Relaxed surfaces of Mo5As4 (I4/m)

Miller indices refer to the conventional cell with roughly a = 9.6 Å, c = 3.3 Å. A slab's termination, or an adsorbate's site, needn't be the most stable one. Unless it was free, the lattice is the bulk crystal's, which may come from another functional.

A (110) slab with N added as an adsorbate (As16Mo20N), relaxed in RPBE with the first 18 atoms held:
37
Lattice="6.625 0 0 1.6563 6.8768 0 0 0 26.1703" pbc="T T F"
As 1.656 5.395 5.952
As 4.969 5.395 5.952
Mo 1.656 0.484 6.428
Mo 4.969 0.484 6.428
As 3.313 2.407 6.7
As 6.625 2.407 6.7
Mo 3.313 4.632 7.876
Mo 6.625 4.632 7.876
Mo 1.656 6.811 8.368
Mo 4.969 6.811 8.368
Mo 1.656 2.207 8.882
Mo 4.969 2.207 8.882
As 1.656 4.505 9.951
As 4.969 4.505 9.951
As 3.313 1.549 10.697
As 6.625 1.549 10.697
Mo 3.313 6.333 10.674
Mo 6.625 6.333 10.674
Mo 3.315 0.567 13.008
As 3.313 5.348 12.954
As 6.624 5.34 12.956
Mo 6.622 0.571 13.078
As 1.676 2.396 13.693
As 4.949 2.411 13.707
Mo 1.661 4.689 14.75
Mo 4.961 4.704 14.792
Mo 1.64 0.078 15.293
Mo 4.979 0.07 15.29
Mo 3.319 2.24 15.787
Mo 6.624 2.294 15.766
As 3.306 4.527 16.908
As 6.627 4.539 16.907
Mo 1.659 6.434 17.255
As 1.628 1.549 17.666
As 4.995 1.544 17.661
Mo 4.962 6.344 17.794
N 4.962 6.034 19.437

A (110) slab with O added as an adsorbate (As16Mo20O), relaxed in RPBE with the first 18 atoms held:
37
Lattice="6.625 0 0 1.6563 6.8768 0 0 0 26.1703" pbc="T T F"
As 1.656 5.395 5.952
As 4.969 5.395 5.952
Mo 1.656 0.484 6.428
Mo 4.969 0.484 6.428
As 3.313 2.407 6.7
As 6.625 2.407 6.7
Mo 3.313 4.632 7.876
Mo 6.625 4.632 7.876
Mo 1.656 6.811 8.368
Mo 4.969 6.811 8.368
Mo 1.656 2.207 8.882
Mo 4.969 2.207 8.882
As 1.656 4.505 9.951
As 4.969 4.505 9.951
As 3.313 1.549 10.697
As 6.625 1.549 10.697
Mo 3.313 6.333 10.674
Mo 6.625 6.333 10.674
Mo 6.627 0.566 13.008
As 3.309 5.33 12.953
As 6.63 5.339 12.95
Mo 3.309 0.569 13.075
As 1.634 2.397 13.704
As 4.991 2.384 13.699
Mo 4.975 4.686 14.736
Mo 1.649 4.691 14.773
Mo 1.66 0.05 15.295
Mo 4.96 0.062 15.298
Mo 6.643 2.215 15.803
Mo 3.301 2.271 15.774
As 3.325 4.523 16.888
As 6.615 4.504 16.894
Mo 4.984 6.409 17.255
As 1.681 1.517 17.659
As 4.948 1.532 17.658
Mo 1.642 6.304 17.745
O 1.656 5.994 19.421
